Relaxed structures from a DFT study of a single Mo adatom on Mo(211)

They can include metastable forms and reference structures, such as a clean host or a free molecule. Learned potentials proposed many of the starting structures, and made any amorphous part.

A clean slab (Mo84), relaxed in r2SCAN+rVV10 with the first 36 atoms held:
84
Lattice="10.8887 0 0 0 13.3359 0 0 0 23.2" pbc="T T F"
Mo 0.907 0 2
Mo 3.63 0 2
Mo 6.352 0 2
Mo 9.074 0 2
Mo 0.907 4.445 2
Mo 3.63 4.445 2
Mo 6.352 4.445 2
Mo 9.074 4.445 2
Mo 0.907 8.891 2
Mo 3.63 8.891 2
Mo 6.352 8.891 2
Mo 9.074 8.891 2
Mo 1.815 2.223 3.283
Mo 4.537 2.223 3.283
Mo 7.259 2.223 3.283
Mo 9.981 2.223 3.283
Mo 1.815 6.668 3.283
Mo 4.537 6.668 3.283
Mo 7.259 6.668 3.283
Mo 9.981 6.668 3.283
Mo 1.815 11.113 3.283
Mo 4.537 11.113 3.283
Mo 7.259 11.113 3.283
Mo 9.981 11.113 3.283
Mo 0 0 4.567
Mo 2.722 0 4.567
Mo 5.444 0 4.567
Mo 8.166 0 4.567
Mo 0 4.445 4.567
Mo 2.722 4.445 4.567
Mo 5.444 4.445 4.567
Mo 8.166 4.445 4.567
Mo 0 8.891 4.567
Mo 2.722 8.891 4.567
Mo 5.444 8.891 4.567
Mo 8.166 8.891 4.567
Mo 0.871 2.223 5.846
Mo 3.593 2.223 5.846
Mo 6.315 2.223 5.846
Mo 9.037 2.223 5.846
Mo 0.871 6.668 5.846
Mo 3.593 6.668 5.846
Mo 6.315 6.668 5.846
Mo 9.037 6.668 5.846
Mo 0.871 11.113 5.846
Mo 3.593 11.113 5.846
Mo 6.315 11.113 5.846
Mo 9.037 11.113 5.846
Mo 1.745 0 7.164
Mo 4.467 0 7.164
Mo 7.189 0 7.164
Mo 9.911 0 7.164
Mo 1.745 4.445 7.164
Mo 4.467 4.445 7.164
Mo 7.189 4.445 7.164
Mo 9.911 4.445 7.164
Mo 1.745 8.891 7.164
Mo 4.467 8.891 7.164
Mo 7.189 8.891 7.164
Mo 9.911 8.891 7.164
Mo 2.701 2.223 8.43
Mo 5.423 2.223 8.43
Mo 8.146 2.223 8.43
Mo 10.868 2.223 8.43
Mo 2.701 6.668 8.43
Mo 5.423 6.668 8.43
Mo 8.146 6.668 8.43
Mo 10.868 6.668 8.43
Mo 2.701 11.113 8.43
Mo 5.423 11.113 8.43
Mo 8.146 11.113 8.43
Mo 10.868 11.113 8.43
Mo 0.926 0 9.521
Mo 3.648 0 9.521
Mo 6.37 0 9.521
Mo 9.092 0 9.521
Mo 0.926 4.445 9.521
Mo 3.648 4.445 9.521
Mo 6.37 4.445 9.521
Mo 9.092 4.445 9.521
Mo 0.926 8.891 9.521
Mo 3.648 8.891 9.521
Mo 6.37 8.891 9.521
Mo 9.092 8.891 9.521

A clean slab (Mo84), relaxed in PBEsol with the first 36 atoms held:
84
Lattice="10.8412 0 0 0 13.2777 0 0 0 23.0988" pbc="T T F"
Mo 0.903 0 1.991
Mo 3.614 0 1.991
Mo 6.324 0 1.991
Mo 9.034 0 1.991
Mo 0.903 4.426 1.991
Mo 3.614 4.426 1.991
Mo 6.324 4.426 1.991
Mo 9.034 4.426 1.991
Mo 0.903 8.852 1.991
Mo 3.614 8.852 1.991
Mo 6.324 8.852 1.991
Mo 9.034 8.852 1.991
Mo 1.807 2.213 3.269
Mo 4.517 2.213 3.269
Mo 7.228 2.213 3.269
Mo 9.938 2.213 3.269
Mo 1.807 6.639 3.269
Mo 4.517 6.639 3.269
Mo 7.228 6.639 3.269
Mo 9.938 6.639 3.269
Mo 1.807 11.065 3.269
Mo 4.517 11.065 3.269
Mo 7.228 11.065 3.269
Mo 9.938 11.065 3.269
Mo 0 0 4.547
Mo 2.71 0 4.547
Mo 5.421 0 4.547
Mo 8.131 0 4.547
Mo 0 4.426 4.547
Mo 2.71 4.426 4.547
Mo 5.421 4.426 4.547
Mo 8.131 4.426 4.547
Mo 0 8.852 4.547
Mo 2.71 8.852 4.547
Mo 5.421 8.852 4.547
Mo 8.131 8.852 4.547
Mo 0.87 2.213 5.817
Mo 3.581 2.213 5.817
Mo 6.291 2.213 5.817
Mo 9.001 2.213 5.817
Mo 0.87 6.639 5.817
Mo 3.581 6.639 5.817
Mo 6.291 6.639 5.817
Mo 9.001 6.639 5.817
Mo 0.87 11.065 5.817
Mo 3.581 11.065 5.817
Mo 6.291 11.065 5.817
Mo 9.001 11.065 5.817
Mo 1.744 0 7.125
Mo 4.454 0 7.125
Mo 7.165 0 7.125
Mo 9.875 0 7.125
Mo 1.744 4.426 7.125
Mo 4.454 4.426 7.125
Mo 7.165 4.426 7.125
Mo 9.875 4.426 7.125
Mo 1.744 8.852 7.125
Mo 4.454 8.852 7.125
Mo 7.165 8.852 7.125
Mo 9.875 8.852 7.125
Mo 2.693 2.213 8.39
Mo 5.403 2.213 8.39
Mo 8.114 2.213 8.39
Mo 10.824 2.213 8.39
Mo 2.693 6.639 8.39
Mo 5.403 6.639 8.39
Mo 8.114 6.639 8.39
Mo 10.824 6.639 8.39
Mo 2.693 11.065 8.39
Mo 5.403 11.065 8.39
Mo 8.114 11.065 8.39
Mo 10.824 11.065 8.39
Mo 0.926 0 9.471
Mo 3.636 0 9.471
Mo 6.346 0 9.471
Mo 9.057 0 9.471
Mo 0.926 4.426 9.471
Mo 3.636 4.426 9.471
Mo 6.346 4.426 9.471
Mo 9.057 4.426 9.471
Mo 0.926 8.852 9.471
Mo 3.636 8.852 9.471
Mo 6.346 8.852 9.471
Mo 9.057 8.852 9.471

A clean slab (Mo84), relaxed in RPBE with the first 36 atoms held:
84
Lattice="10.9981 0 0 0 13.4699 0 0 0 23.4332" pbc="T T F"
Mo 0.916 0 2.02
Mo 3.666 0 2.02
Mo 6.416 0 2.02
Mo 9.165 0 2.02
Mo 0.916 4.49 2.02
Mo 3.666 4.49 2.02
Mo 6.416 4.49 2.02
Mo 9.165 4.49 2.02
Mo 0.916 8.98 2.02
Mo 3.666 8.98 2.02
Mo 6.416 8.98 2.02
Mo 9.165 8.98 2.02
Mo 1.833 2.245 3.316
Mo 4.583 2.245 3.316
Mo 7.332 2.245 3.316
Mo 10.082 2.245 3.316
Mo 1.833 6.735 3.316
Mo 4.583 6.735 3.316
Mo 7.332 6.735 3.316
Mo 10.082 6.735 3.316
Mo 1.833 11.225 3.316
Mo 4.583 11.225 3.316
Mo 7.332 11.225 3.316
Mo 10.082 11.225 3.316
Mo 0 0 4.612
Mo 2.75 0 4.612
Mo 5.499 0 4.612
Mo 8.249 0 4.612
Mo 0 4.49 4.612
Mo 2.75 4.49 4.612
Mo 5.499 4.49 4.612
Mo 8.249 4.49 4.612
Mo 0 8.98 4.612
Mo 2.75 8.98 4.612
Mo 5.499 8.98 4.612
Mo 8.249 8.98 4.612
Mo 0.882 2.245 5.902
Mo 3.631 2.245 5.902
Mo 6.381 2.245 5.902
Mo 9.13 2.245 5.902
Mo 0.882 6.735 5.902
Mo 3.631 6.735 5.902
Mo 6.381 6.735 5.902
Mo 9.13 6.735 5.902
Mo 0.882 11.225 5.902
Mo 3.631 11.225 5.902
Mo 6.381 11.225 5.902
Mo 9.13 11.225 5.902
Mo 1.765 0 7.233
Mo 4.515 0 7.233
Mo 7.264 0 7.233
Mo 10.014 0 7.233
Mo 1.765 4.49 7.233
Mo 4.515 4.49 7.233
Mo 7.264 4.49 7.233
Mo 10.014 4.49 7.233
Mo 1.765 8.98 7.233
Mo 4.515 8.98 7.233
Mo 7.264 8.98 7.233
Mo 10.014 8.98 7.233
Mo 2.737 2.245 8.512
Mo 5.487 2.245 8.512
Mo 8.236 2.245 8.512
Mo 10.986 2.245 8.512
Mo 2.737 6.735 8.512
Mo 5.487 6.735 8.512
Mo 8.236 6.735 8.512
Mo 10.986 6.735 8.512
Mo 2.737 11.225 8.512
Mo 5.487 11.225 8.512
Mo 8.236 11.225 8.512
Mo 10.986 11.225 8.512
Mo 0.94 0 9.607
Mo 3.69 0 9.607
Mo 6.439 0 9.607
Mo 9.189 0 9.607
Mo 0.94 4.49 9.607
Mo 3.69 4.49 9.607
Mo 6.439 4.49 9.607
Mo 9.189 4.49 9.607
Mo 0.94 8.98 9.607
Mo 3.69 8.98 9.607
Mo 6.439 8.98 9.607
Mo 9.189 8.98 9.607
